Relaxed surfaces of TaFe2Ru9Ga2Al4 (P-1)

Miller indices refer to the conventional cell with roughly a = 7.3 Å, b = 7.3 Å, c = 6.7 Å, alpha = 56.8°, beta = 90.0°, gamma = 120.0°. A slab's termination, or an adsorbate's site, needn't be the most stable one. Unless it was free, the lattice is the bulk crystal's, which may come from another functional.

A (001) slab (16 Al, 8 Fe, 8 Ga, 36 Ru and 4 Ta atoms), relaxed in r2SCAN:
72
Lattice="7.3455 0 0 0.0141 12.7182 0 0 0 25.3026" pbc="T T F"
Ru 3.663 10.622 7.827
Ru 7.326 12.715 7.757
Ru 0.027 4.312 7.871
Ga 6.229 10.462 8.211
Al 2.472 0.174 8.312
Al 5.983 2.114 8.34
Ga 2.615 4.24 8.333
Al 5.995 6.521 8.371
Al 2.381 8.399 8.397
Ru 1.115 2.195 9.118
Ru 1.159 6.28 9.131
Ru 1.284 10.705 9.103
Ru 4.92 12.634 9.097
Ru 4.977 4.306 9.185
Ru 4.808 8.577 9.197
Fe 3.644 6.399 9.91
Ta 3.647 2.149 10.021
Ta 7.343 8.531 9.98
Fe 7.328 0.05 10.119
Fe 7.318 4.251 10.212
Fe 3.626 10.634 10.182
Ru 2.39 0.024 10.936
Ru 2.44 4.305 10.934
Ru 6.049 6.399 10.929
Ru 6.111 10.663 10.922
Ru 6.125 2.14 10.963
Ru 2.457 8.491 10.959
Ga 4.846 0.035 11.732
Ga 1.166 6.395 11.727
Al 1.237 2.169 11.778
Al 4.855 4.283 11.785
Al 4.907 8.527 11.779
Al 1.192 10.634 11.77
Ru 7.303 0.046 12.649
Ru 3.624 6.415 12.593
Ru 3.665 2.149 12.712
Ru 7.318 4.282 12.653
Ru 7.332 8.518 12.656
Ru 3.652 10.641 12.653
Al 2.383 0.037 13.526
Al 2.435 4.281 13.52
Al 6.053 6.395 13.527
Al 6.112 10.648 13.535
Ga 6.124 2.169 13.578
Ga 2.444 8.529 13.573
Ru 4.833 0.072 14.346
Ru 1.165 6.424 14.342
Ru 1.241 2.165 14.376
Ru 4.85 4.259 14.371
Ru 4.9 8.54 14.37
Ru 1.193 10.619 14.383
Fe 7.318 4.313 15.093
Fe 3.678 10.647 15.123
Fe 7.308 8.514 15.187
Ta 7.292 0.033 15.325
Ta 3.642 6.414 15.284
Fe 3.646 2.165 15.395
Ru 2.313 4.258 16.12
Ru 2.496 12.705 16.108
Ru 6.131 2.284 16.174
Ru 6.174 6.369 16.186
Ru 2.384 8.648 16.209
Ru 6.02 10.577 16.203
Al 4.909 0.165 16.908
Al 1.295 2.043 16.934
Ga 4.675 4.323 16.972
Al 1.307 6.45 16.965
Al 4.818 8.389 16.993
Ga 1.075 10.82 17.094
Ru 7.263 4.252 17.435
Ru 7.324 8.567 17.548
Ru 3.641 10.66 17.478

A (001) slab (16 Al, 8 Fe, 8 Ga, 36 Ru and 4 Ta atoms), relaxed in r2SCAN:
72
Lattice="7.347 0 0 -0.0111 12.7155 0 0 0 25.4151" pbc="T T F"
Ru 3.674 10.654 7.719
Ru 3.691 2.128 7.931
Ru 3.647 6.4 7.851
Al 5.062 4.292 8.341
Ga 5.101 12.691 8.29
Ga 1.1 6.392 8.391
Al 5.008 8.564 8.399
Al 1.122 2.138 8.46
Al 1.199 10.636 8.476
Ru 2.573 4.263 9.149
Ru 2.523 0.1 9.184
Ru 6.048 2.129 9.244
Ru 2.492 8.459 9.159
Ru 6.064 6.433 9.263
Ru 6.164 10.633 9.286
Fe 0.079 0.039 9.934
Ta 0.066 4.29 10.024
Fe 0.05 8.514 9.971
Fe 3.666 6.404 10.209
Ta 3.679 10.627 10.196
Fe 3.64 2.168 10.298
Ru 4.957 0.065 10.99
Ru 1.228 2.126 11.016
Ru 4.886 4.293 10.975
Ru 1.236 6.43 10.995
Ru 4.963 8.487 11.019
Ru 1.193 10.65 11.012
Al 2.511 0.034 11.818
Ga 6.103 2.206 11.812
Al 2.468 4.297 11.817
Ga 2.47 8.534 11.784
Al 6.145 6.364 11.853
Al 6.117 10.648 11.86
Ru 0.028 0.064 12.557
Ru 0.021 8.522 12.617
Ru 0.026 4.274 12.695
Ru 3.679 6.421 12.724
Ru 3.684 2.173 12.802
Ru 3.677 10.631 12.861
Al 4.935 0.047 13.559
Ga 1.235 2.161 13.635
Al 4.907 4.331 13.566
Al 1.237 6.398 13.601
Ga 4.949 8.49 13.606
Al 1.195 10.661 13.601
Ru 2.513 0.045 14.407
Ru 6.089 2.208 14.4
Ru 2.469 4.265 14.423
Ru 6.167 6.402 14.443
Ru 2.478 8.569 14.403
Ru 6.095 10.63 14.429
Fe 0.065 8.527 15.121
Ta 0.027 0.069 15.223
Fe 0.04 4.291 15.21
Fe 3.655 2.181 15.448
Ta 3.64 6.405 15.394
Fe 3.626 10.656 15.485
Ru 4.889 0.062 16.133
Ru 4.989 4.262 16.156
Ru 5.004 8.566 16.174
Ru 1.182 10.596 16.234
Ru 1.213 2.236 16.259
Ru 1.132 6.431 16.269
Al 2.506 0.06 16.943
Al 6.045 2.131 17.019
Ga 2.605 4.303 17.028
Al 2.582 8.557 16.959
Al 5.99 6.404 17.078
Ga 5.94 10.719 17.129
Ru 0.014 8.568 17.488
Ru 0.058 4.296 17.567
Ru 0.031 0.04 17.699

A (1-10) slab (16 Al, 8 Fe, 8 Ga, 36 Ru and 4 Ta atoms, net moment 1.2 μB), relaxed in r2SCAN:
72
Lattice="7.347 0 0 0.0128 11.2479 0 0 0 26.6599" pbc="T T F"
Ru 3.845 4.815 7.721
Ga 1.264 5.658 7.825
Ga 4.834 0.119 7.881
Ru 2.424 0.831 8.18
Ru 6.052 6.309 8.169
Fe 7.317 1.579 8.544
Fe 3.692 7.187 8.506
Ru 4.888 2.542 8.723
Ru 1.272 8.046 8.752
Al 6.122 8.779 9.046
Al 2.389 3.198 9.111
Ru 7.332 3.967 9.34
Ru 3.689 9.591 9.342
Al 1.271 10.429 9.728
Al 4.959 4.811 9.894
Ru 6.202 11.211 10.027
Ru 2.525 5.606 10.09
Ta 3.665 0.823 10.373
Ta 0.03 6.451 10.371
Ru 1.166 1.595 10.745
Ru 4.872 7.24 10.73
Al 6.104 2.406 11.04
Al 2.447 8.045 11.045
Ru 3.665 3.239 11.41
Ru 7.349 8.883 11.376
Al 1.205 4.006 11.667
Al 4.89 9.639 11.667
Ru 6.135 4.793 12.088
Ru 2.452 10.428 12.05
Fe 0 0.02 12.368
Fe 3.673 5.657 12.361
Ru 4.938 0.771 12.703
Ru 1.271 6.387 12.708
Ga 2.463 1.583 13.005
Ga 6.15 7.22 12.981
Ru 0.016 2.388 13.333
Ru 3.71 8.017 13.327
Ga 4.924 3.185 13.679
Ga 1.264 8.823 13.655
Ru 2.456 4.018 13.951
Ru 6.135 9.634 13.957
Fe 0.054 4.749 14.299
Fe 3.727 10.385 14.292
Ru 4.939 5.612 14.572
Ru 1.288 11.225 14.61
Al 6.183 0.767 14.993
Al 2.522 6.399 14.993
Ru 0.062 7.166 15.25
Ru 3.725 1.522 15.284
Al 1.28 2.36 15.615
Al 4.97 8 15.62
Ru 6.202 3.165 15.93
Ru 2.56 8.811 15.915
Ta 3.696 3.954 16.289
Ta 0.062 9.582 16.287
Ru 1.201 4.8 16.57
Ru 4.884 10.442 16.633
Al 6.115 5.594 16.766
Al 2.469 11.224 16.932
Ru 0.038 0.814 17.318
Ru 3.742 6.439 17.32
Al 1.338 7.207 17.549
Al 4.952 1.627 17.614
Ru 2.454 2.359 17.908
Ru 6.186 7.863 17.936
Fe 3.756 8.826 18.116
Fe 0.034 3.218 18.154
Ru 5.022 4.096 18.491
Ru 1.303 9.574 18.48
Ga 2.463 4.748 18.835
Ga 6.24 10.287 18.779
Ru 7.228 5.59 18.938

A (-121) slab (24 Al, 12 Fe, 12 Ga, 54 Ru and 6 Ta atoms), relaxed in r2SCAN:
108
Lattice="11.2325 0 0 -4.8012 11.7875 0 0 0 24.743" pbc="T T F"
Ga 7.169 0.678 7.468
Ga -0.848 6.571 7.468
Ru 9.589 1.666 7.588
Al 0.779 2.633 7.587
Ru 3.245 3.558 7.572
Al 5.633 4.548 7.576
Ru 1.573 7.559 7.588
Al 3.995 8.526 7.587
Ru 6.461 9.452 7.572
Al -2.384 10.442 7.576
Ru 8.042 5.593 7.68
Ru 0.025 11.487 7.68
Ru 2.48 0.994 8.676
Fe 4.922 2.041 8.686
Ru 7.278 2.965 8.72
Fe -1.564 3.92 8.699
Ru 0.785 4.93 8.686
Ta 3.219 5.889 8.662
Ru 5.696 6.888 8.676
Fe -3.095 7.935 8.686
Ru -0.739 8.858 8.72
Fe 1.652 9.814 8.699
Ru 4.001 10.824 8.686
Ta -4.798 11.783 8.662
Ru 6.405 0.324 9.895
Al 2.381 3.294 9.924
Ru -1.611 6.217 9.895
Al 5.597 9.187 9.924
Al 8.818 1.288 9.954
Ru -0.021 2.312 9.969
Ru 4.816 4.232 9.986
Ga 7.213 5.217 9.993
Al 0.801 7.181 9.954
Ru 3.194 8.206 9.969
Ru -3.201 10.125 9.986
Ga -0.804 11.111 9.993
Ga 1.583 0.674 11.132
Ru 3.99 1.669 11.113
Ru 8.845 3.566 11.129
Al 0.001 4.591 11.143
Ga 4.799 6.568 11.132
Ru 7.206 7.562 11.113
Ru 0.828 9.46 11.129
Al 3.217 10.485 11.143
Al 6.428 2.594 11.156
Ru 2.417 5.567 11.158
Al -1.589 8.488 11.156
Ru 5.632 11.46 11.158
Ru 8.066 0.989 12.372
Fe -0.782 1.984 12.372
Ru 1.594 2.942 12.372
Fe 3.969 3.901 12.371
Ru 6.354 4.895 12.371
Ta 8.818 5.889 12.372
Ru 0.049 6.883 12.372
Fe 2.434 7.877 12.372
Ru 4.809 8.836 12.372
Fe 7.184 9.794 12.371
Ru -1.663 10.788 12.371
Ta 0.801 11.783 12.372
Ru 0.771 0.317 13.585
Al 3.186 1.293 13.6
Ru 5.575 2.318 13.614
Al 7.992 3.29 13.587
Ru -0.803 4.216 13.63
Ga 1.604 5.21 13.611
Ru 3.986 6.211 13.585
Al 6.402 7.187 13.6
Ru -2.442 8.211 13.614
Al -0.025 9.184 13.587
Ru 2.413 10.109 13.63
Ga 4.819 11.103 13.611
Ga 7.207 0.667 14.75
Ga -0.81 6.561 14.75
Ru 9.604 1.653 14.757
Al 0.806 2.59 14.819
Ru 3.209 3.572 14.774
Al 5.602 4.596 14.789
Ru 8.014 5.56 14.849
Ru 1.587 7.546 14.757
Al 4.022 8.484 14.819
Ru 6.424 9.466 14.774
Al -2.415 10.49 14.789
Ru -0.003 11.454 14.849
Fe 4.751 1.964 16.044
Ru 7.142 2.92 16.023
Fe 7.967 7.858 16.044
Ru -0.875 8.813 16.023
Ru 2.402 0.954 16.057
Fe 9.498 3.843 16.057
Ru 0.707 4.89 16.067
Ta 3.184 5.889 16.081
Ru 5.618 6.848 16.057
Fe 1.481 9.736 16.057
Ru 3.923 10.784 16.067
Ta 6.4 11.783 16.081
Ru 6.378 0.291 17.063
Ru -1.639 6.185 17.063
Al 8.787 1.336 17.167
Ru -0.058 2.326 17.171
Al 2.408 3.251 17.156
Ru 4.83 4.218 17.155
Al 0.77 7.23 17.167
Ru 3.158 8.219 17.171
Al 5.624 9.145 17.156
Ru -3.186 10.112 17.155
Ga 7.251 5.207 17.275
Ga -0.766 11.1 17.275

A (111) slab (24 Al, 12 Fe, 12 Ga, 54 Ru and 6 Ta atoms), relaxed in r2SCAN:
108
Lattice="11.2479 0 0 4.8362 11.76 0 0 0 24.754" pbc="T T F"
Ga 4.86 2.609 7.488
Ga 12.902 8.489 7.488
Al 9.658 0.66 7.555
Ru 7.25 1.687 7.569
Ru 2.406 3.539 7.59
Al 11.249 4.527 7.598
Al 6.452 6.54 7.555
Ru 4.044 7.567 7.569
Ru 10.448 9.419 7.59
Al 8.043 10.407 7.598
Ru 8.836 5.554 7.686
Ru 5.63 11.434 7.686
Ta 5.618 0.012 8.66
Ru 3.145 1.003 8.679
Fe 11.941 2.003 8.672
Ru 9.592 2.959 8.729
Fe 7.213 3.922 8.708
Ru 4.843 4.886 8.692
Ta 13.661 5.892 8.66
Ru 11.187 6.883 8.679
Fe 8.735 7.883 8.672
Ru 6.386 8.838 8.729
Fe 15.255 9.802 8.708
Ru 12.885 10.766 8.692
Ru 10.458 0.315 9.911
Al 8.028 1.272 9.927
Ru 7.252 6.195 9.911
Al 4.822 7.152 9.927
Ru 5.636 2.308 9.964
Ga 3.233 3.285 9.959
Ru 12.061 4.225 9.986
Al 9.682 5.225 9.983
Ru 13.678 8.188 9.964
Ga 11.275 9.165 9.959
Ru 8.855 10.105 9.986
Al 6.476 11.105 9.983
Al 4.006 0.657 11.136
Ru 1.624 1.661 11.119
Ru 8.021 3.558 11.121
Al 12.049 6.537 11.136
Ru 9.666 7.541 11.119
Ru 4.815 9.438 11.121
Ga 10.456 2.589 11.153
Al 5.626 4.588 11.166
Ru 3.203 5.564 11.168
Ga 7.251 8.469 11.153
Al 13.668 10.468 11.166
Ru 11.245 11.444 11.168
Ta 0 0 12.377
Ru 8.786 1.004 12.37
Fe 6.393 1.967 12.362
Ru 4.021 2.94 12.377
Fe 1.649 3.913 12.392
Ru 10.504 4.876 12.384
Ta 8.042 5.88 12.377
Ru 5.58 6.884 12.37
Fe 14.435 7.847 12.362
Ru 12.063 8.82 12.377
Fe 9.691 9.792 12.392
Ru 7.298 10.756 12.384
Ru 4.839 0.316 13.586
Al 2.416 1.292 13.588
Ru 11.269 2.322 13.633
Ga 8.834 3.291 13.601
Ru 6.418 4.219 13.635
Al 4.036 5.223 13.618
Ru 12.881 6.196 13.586
Al 10.459 7.172 13.588
Ru 8.064 8.202 13.633
Ga 5.628 9.171 13.601
Ru 14.46 10.099 13.635
Al 12.078 11.103 13.618
Al 9.608 0.655 14.771
Ru 7.229 1.655 14.768
Ga 4.809 2.595 14.795
Ru 2.406 3.572 14.79
Al 11.262 4.608 14.827
Ru 8.832 5.565 14.843
Al 6.402 6.535 14.771
Ru 4.023 7.535 14.768
Ga 12.851 8.475 14.795
Ru 10.448 9.452 14.79
Al 8.056 10.488 14.827
Ru 5.627 11.445 14.843
Fe 0.829 1.958 16.046
Ru 9.698 2.921 16.025
Fe 8.871 7.838 16.046
Ru 6.492 8.801 16.025
Ru 3.199 0.994 16.062
Fe 7.349 3.877 16.082
Ru 4.897 4.877 16.075
Ta 2.424 5.868 16.094
Ru 11.241 6.874 16.062
Fe 4.143 9.757 16.082
Ru 12.939 10.757 16.075
Ta 10.466 11.748 16.094
Ru 10.454 0.326 17.068
Ru 7.248 6.206 17.068
Al 8.041 1.353 17.156
Ru 5.636 2.341 17.164
Ru 12.04 4.193 17.185
Al 9.632 5.22 17.199
Al 4.835 7.233 17.156
Ru 13.678 8.221 17.164
Ru 8.834 10.073 17.185
Al 6.426 11.1 17.199
Ga 3.182 3.271 17.266
Ga 11.224 9.151 17.266

A (2-10) slab (24 Al, 12 Fe, 12 Ga, 54 Ru and 6 Ta atoms), relaxed in r2SCAN:
108
Lattice="11.2205 0 0 4.7667 11.7911 0 0 0 24.7615" pbc="T T F"
Al 9.65 0.662 7.55
Ga 11.201 4.539 7.516
Al 6.423 6.557 7.55
Ga 7.974 10.435 7.516
Ru 7.203 1.677 7.555
Al 4.799 2.65 7.593
Ru 2.343 3.556 7.585
Ru 3.976 7.573 7.555
Al 12.793 8.545 7.593
Ru 10.337 9.452 7.585
Ru 8.821 5.576 7.709
Ru 5.594 11.472 7.709
Ta 5.589 -0.001 8.658
Ru 3.109 0.986 8.678
Fe 11.893 2.02 8.702
Ru 9.549 2.983 8.723
Fe 7.16 3.929 8.685
Ru 4.8 4.917 8.717
Ta 13.582 5.895 8.658
Ru 11.103 6.882 8.678
Fe 8.666 7.915 8.702
Ru 6.323 8.879 8.723
Fe 15.153 9.825 8.685
Ru 12.794 10.813 8.717
Ru 10.418 0.323 9.914
Ga 7.987 1.308 9.929
Al 3.192 3.274 9.932
Ru 7.191 6.219 9.914
Ga 4.76 7.204 9.929
Al 11.185 9.17 9.932
Ru 5.594 2.311 9.975
Ru 11.994 4.239 9.982
Al 9.614 5.224 10.017
Ru 13.588 8.207 9.975
Ru 8.767 10.134 9.982
Al 6.387 11.119 10.017
Al 3.982 0.668 11.123
Ru 1.586 1.675 11.117
Ru 7.967 3.571 11.133
Al 11.975 6.564 11.123
Ru 9.58 7.57 11.117
Ru 4.74 9.467 11.133
Al 10.386 2.624 11.168
Ga 5.586 4.578 11.181
Ru 3.154 5.571 11.167
Al 7.159 8.519 11.168
Ga 13.579 10.473 11.181
Ru 11.148 11.466 11.167
Ta 11.2 -0.001 12.381
Ru 8.735 0.994 12.361
Fe 6.344 1.965 12.394
Ru 3.977 2.947 12.381
Fe 1.609 3.929 12.368
Ru 10.439 4.9 12.4
Ta 7.974 5.895 12.381
Ru 5.508 6.89 12.361
Fe 14.338 7.861 12.394
Ru 11.97 8.843 12.381
Fe 9.603 9.825 12.368
Ru 7.212 10.796 12.4
Ru 4.8 0.323 13.594
Ga 2.368 1.317 13.58
Ru 11.207 2.323 13.628
Al 8.788 3.271 13.593
Ru 6.367 4.22 13.645
Al 3.972 5.226 13.639
Ru 12.793 6.219 13.594
Ga 10.362 7.212 13.58
Ru 7.98 8.219 13.628
Al 5.561 9.166 13.593
Ru 14.361 10.115 13.645
Al 11.965 11.122 13.639
Al 9.561 0.67 14.744
Al 6.334 6.566 14.744
Ru 7.18 1.655 14.779
Al 4.762 2.62 14.829
Ru 2.359 3.583 14.787
Ga 11.187 4.586 14.832
Ru 8.756 5.571 14.847
Ru 3.954 7.551 14.779
Al 12.755 8.516 14.829
Ru 10.353 9.479 14.787
Ga 7.961 10.481 14.832
Ru 5.529 11.467 14.847
Ru 3.153 0.977 16.044
Ru 9.625 2.911 16.038
Ru 11.147 6.872 16.044
Ru 6.398 8.807 16.038
Ta 5.592 -0.001 16.103
Fe 0.794 1.965 16.076
Fe 7.281 3.874 16.059
Ru 4.844 4.908 16.083
Ta 13.585 5.895 16.103
Fe 8.788 7.861 16.076
Fe 4.054 9.77 16.059
Ru 12.838 10.803 16.083
Ru 10.353 0.318 17.053
Ru 7.126 6.213 17.053
Ga 7.973 1.355 17.246
Ru 5.61 2.338 17.177
Al 3.154 3.245 17.169
Ru 11.971 4.217 17.207
Al 9.524 5.232 17.212
Ga 4.746 7.25 17.246
Ru 13.604 8.234 17.177
Al 11.148 9.14 17.169
Ru 8.744 10.113 17.207
Al 6.297 11.128 17.212

A (010) slab (24 Al, 12 Fe, 12 Ga, 54 Ru and 6 Ta atoms), relaxed in r2SCAN:
108
Lattice="7.3455 0 0 -0.0165 13.4418 0 0 0 29.1566" pbc="T T F"
Ru 1.178 0.651 7.599
Ga 5.015 4.009 7.63
Ru 1.17 7.372 7.599
Ga 5.007 10.73 7.63
Fe 3.621 1.359 8.124
Ru 0.053 4.74 8.066
Fe 3.613 8.08 8.124
Ru 0.045 11.46 8.066
Ru 6.146 1.99 8.564
Al 2.485 5.411 8.615
Ru 6.138 8.711 8.564
Al 2.477 12.132 8.615
Al 1.215 2.714 9.111
Ru 4.883 6.089 9.06
Al 1.207 9.435 9.111
Ru 4.875 12.809 9.06
Ru 3.649 3.354 9.63
Ru 3.641 10.075 9.63
Ta 0.009 6.699 9.687
Ta 0.001 13.419 9.687
Ru 2.503 0.69 10.231
Al 6.147 4.016 10.194
Ru 2.495 7.411 10.231
Al 6.139 10.737 10.194
Al 4.941 1.373 10.753
Ru 1.258 4.673 10.787
Al 4.933 8.093 10.753
Ru 1.25 11.394 10.787
Fe 3.681 5.368 11.243
Fe 3.673 12.089 11.243
Ru 0.015 2.062 11.346
Ru 0.006 8.783 11.346
Ga 2.472 2.699 11.872
Ru 6.073 6.019 11.875
Ga 2.463 9.42 11.872
Ru 6.064 12.739 11.875
Ru 4.921 3.4 12.36
Ga 1.185 6.713 12.399
Ru 4.913 10.121 12.36
Ga 1.177 13.434 12.399
Ru 3.662 0.64 12.891
Ru 3.654 7.361 12.891
Fe 7.328 4.062 12.969
Fe 7.32 10.783 12.969
Ru 2.418 4.728 13.448
Ru 2.41 11.449 13.448
Al 6.078 1.338 13.49
Al 6.07 8.059 13.49
Ru 1.162 2.025 14.038
Al 4.86 5.389 14.05
Ru 1.154 8.746 14.038
Al 4.852 12.11 14.05
Ta 3.657 2.694 14.578
Ru 7.326 6.054 14.578
Ta 3.649 9.415 14.578
Ru 7.318 12.775 14.578
Ru 6.153 3.362 15.119
Al 2.447 6.719 15.107
Ru 6.144 10.083 15.119
Al 2.438 13.44 15.107
Ru 4.896 0.66 15.708
Al 1.237 4.049 15.667
Ru 4.888 7.38 15.708
Al 1.229 10.77 15.667
Fe 7.332 1.325 16.188
Fe 7.324 8.046 16.188
Ru 3.652 4.747 16.266
Ru 3.644 11.468 16.266
Ru 2.394 1.987 16.797
Ga 6.121 5.396 16.758
Ru 2.386 8.708 16.797
Ga 6.113 12.116 16.758
Ga 4.843 2.688 17.285
Ru 1.234 6.09 17.281
Ga 4.835 9.409 17.285
Ru 1.226 12.811 17.281
Ru 7.3 3.326 17.811
Ru 7.292 10.047 17.811
Fe 3.634 0.019 17.913
Fe 3.626 6.74 17.913
Ru 6.057 0.715 18.37
Al 2.374 4.015 18.404
Ru 6.048 7.436 18.37
Al 2.365 10.736 18.404
Ru 4.812 4.697 18.925
Ru 4.803 11.418 18.925
Al 1.168 1.371 18.962
Al 1.16 8.092 18.962
Ru 3.666 2.034 19.527
Ta 7.297 5.41 19.469
Ru 3.658 8.755 19.527
Ta 7.289 12.131 19.469
Al 6.099 2.673 20.046
Al 6.091 9.394 20.046
Ru 2.423 6.02 20.097
Ru 2.415 12.741 20.097
Al 4.821 6.697 20.542
Al 4.813 13.418 20.542
Ru 1.169 3.397 20.592
Ru 1.16 10.118 20.592
Fe 3.694 4.028 21.032
Fe 3.686 10.749 21.032
Ru 7.261 0.648 21.09
Ru 7.253 7.369 21.09
Ga 2.3 1.378 21.527
Ga 2.291 8.099 21.527
Ru 6.137 4.736 21.557
Ru 6.128 11.457 21.557

A (100) slab (16 Al, 8 Fe, 8 Ga, 36 Ru and 4 Ta atoms), relaxed in r2SCAN with the first 28 atoms held:
72
Lattice="7.34 0 0 0.0435 11.2324 0 0 0 26.3328" pbc="T T F"
Al 6.156 5.604 11.068
Al 2.508 11.221 11.068
Ru 4.923 0.843 11.332
Ru 1.275 6.459 11.332
Fe 0.02 1.583 11.671
Fe 3.712 7.199 11.671
Ru 2.441 2.428 11.986
Ru 6.133 8.044 11.986
Al 4.916 3.228 12.368
Al 1.268 8.845 12.368
Ru 0.037 3.969 12.664
Ru 3.728 9.586 12.664
Ga 2.461 4.842 12.989
Ga 6.152 10.459 12.989
Ru 1.192 0.015 13.344
Ru 4.884 5.632 13.344
Ta 3.689 0.815 13.663
Ta 0.04 6.431 13.663
Ru 6.185 1.615 13.982
Ru 2.537 7.231 13.982
Ga 1.268 2.404 14.336
Ga 4.96 8.02 14.336
Ru 3.692 3.277 14.662
Ru 0.044 8.893 14.662
Al 6.153 4.018 14.957
Al 2.505 9.634 14.957
Ru 1.288 4.819 15.34
Ru 4.98 10.435 15.34
Ru 4.731 2.41 7.654
Ru 1.083 8.026 7.654
Ta 7.29 3.271 7.934
Ta 3.642 8.887 7.934
Ru 2.534 3.934 8.178
Ru 6.226 9.551 8.178
Ga 4.961 4.903 8.362
Ga 1.312 10.519 8.362
Ru 3.724 0.074 8.759
Ru 0.075 5.691 8.759
Al 6.183 0.761 9.044
Al 2.535 6.377 9.044
Ru 1.28 1.632 9.357
Ru 4.971 7.248 9.357
Fe 3.687 2.477 9.827
Fe 0.038 8.093 9.827
Ru 6.145 3.201 10.084
Ru 2.497 8.817 10.084
Al 1.264 4.063 10.391
Al 4.956 9.679 10.391
Ru 3.728 4.844 10.718
Ru 0.08 10.46 10.718
Fe 0.025 0.028 15.672
Fe 3.717 5.644 15.672
Ru 2.475 0.804 16
Ru 6.166 6.421 16
Al 4.958 1.632 16.204
Al 1.31 7.248 16.204
Ru 0.07 2.438 16.604
Ru 3.761 8.054 16.604
Al 2.463 3.261 16.981
Al 6.155 8.877 16.981
Ru 4.891 4.002 17.282
Ru 1.242 9.619 17.282
Fe 7.335 4.797 17.524
Fe 3.687 10.413 17.524
Ru 6.112 0.07 17.859
Ru 2.463 5.686 17.859
Al 1.244 0.739 18.195
Al 4.936 6.355 18.195
Ru 3.743 1.561 18.375
Ru 0.095 7.177 18.375
Ga 6.118 2.412 18.752
Ga 2.47 8.028 18.752

A (-111) slab (24 Al, 12 Fe, 12 Ga, 54 Ru and 6 Ta atoms), relaxed in r2SCAN with the first 44 atoms held:
108
Lattice="7.347 0 0 0.0238 13.3943 0 0 0 29.1548" pbc="T T F"
Ga 6.116 2.653 11.812
Ru 2.508 6.043 11.829
Ga 6.128 9.35 11.812
Ru 2.52 12.74 11.829
Ru 1.249 2.03 12.416
Al 4.919 5.346 12.388
Ru 1.261 8.727 12.416
Al 4.931 12.043 12.388
Fe 3.663 1.363 12.897
Fe 3.675 8.06 12.897
Ru 7.354 4.635 12.955
Ru 7.366 11.332 12.955
Ru 6.094 0.691 13.499
Al 2.479 4.034 13.484
Ru 6.106 7.389 13.499
Al 2.491 10.731 13.484
Ru 4.932 3.314 13.999
Al 1.211 6.668 14.014
Ru 4.944 10.011 13.999
Al 1.223 13.365 14.014
Ru 3.684 6.068 14.543
Ru 3.696 12.765 14.543
Fe 0.016 2.642 14.602
Fe 0.028 9.34 14.602
Ru 2.43 1.975 15.082
Al 6.119 5.356 15.111
Ru 2.442 8.672 15.082
Al 6.131 12.053 15.111
Ga 4.91 1.352 15.686
Ru 1.183 4.659 15.669
Ga 4.922 8.049 15.686
Ru 1.195 11.356 15.669
Ru 7.347 0.656 16.218
Ta 3.679 4.005 16.218
Ru 7.359 7.354 16.218
Ta 3.691 10.702 16.218
Ga 2.448 6.658 16.75
Ga 2.46 13.355 16.75
Ru 6.175 3.351 16.767
Ru 6.187 10.048 16.767
Al 1.239 2.654 17.325
Al 1.251 9.351 17.325
Ru 4.928 6.035 17.354
Ru 4.94 12.732 17.354
Al 1.39 1.432 7.653
Ru 4.721 4.797 7.656
Al 1.402 8.129 7.653
Ru 4.733 11.494 7.656
Fe 7.297 4.065 8.047
Fe 7.309 10.762 8.047
Ru 3.704 0.532 8.129
Ru 3.716 7.23 8.129
Ru 2.531 3.427 8.547
Ru 2.543 10.124 8.547
Al 6.217 6.684 8.552
Al 6.229 13.381 8.552
Al 4.879 2.62 9.034
Ru 1.289 6.007 8.99
Al 4.891 9.318 9.034
Ru 1.301 12.704 8.99
Ru 7.32 2.061 9.576
Ru 7.332 8.758 9.576
Fe 3.7 5.36 9.743
Fe 3.712 12.058 9.743
Al 2.447 1.375 10.2
Ru 6.111 4.655 10.152
Al 2.459 8.072 10.2
Ru 6.123 11.352 10.152
Ru 4.875 0.668 10.729
Ga 1.255 4.036 10.714
Ru 4.887 7.366 10.729
Ga 1.267 10.733 10.714
Ru 3.686 3.338 11.289
Ta 0.022 6.675 11.273
Ru 3.698 10.035 11.289
Ta 0.034 13.372 11.273
Ru 3.658 1.959 17.876
Fe 7.342 5.376 17.851
Ru 3.669 8.656 17.876
Fe 7.354 12.073 17.851
Al 6.112 1.346 18.419
Ru 2.397 4.69 18.439
Al 6.124 8.043 18.419
Ru 2.409 11.387 18.439
Ru 1.22 0.647 18.949
Al 4.877 3.967 18.93
Ru 1.232 7.344 18.949
Al 4.888 10.664 18.93
Ru 0.018 3.336 19.547
Fe 3.69 6.651 19.465
Ru 0.03 10.034 19.547
Fe 3.702 13.348 19.465
Al 2.467 2.717 20.064
Ru 6.115 6 20.094
Al 2.479 9.414 20.064
Ru 6.126 12.697 20.094
Ru 4.822 1.958 20.605
Ru 4.834 8.655 20.605
Ga 1.173 5.329 20.671
Ga 1.185 12.026 20.671
Ta 0.061 1.274 21.042
Ru 3.652 4.789 21.022
Ta 0.073 7.971 21.042
Ru 3.664 11.486 21.022
Ru 2.575 0.614 21.542
Ru 2.587 7.311 21.542
Ga 5.94 3.948 21.577
Ga 5.952 10.645 21.577
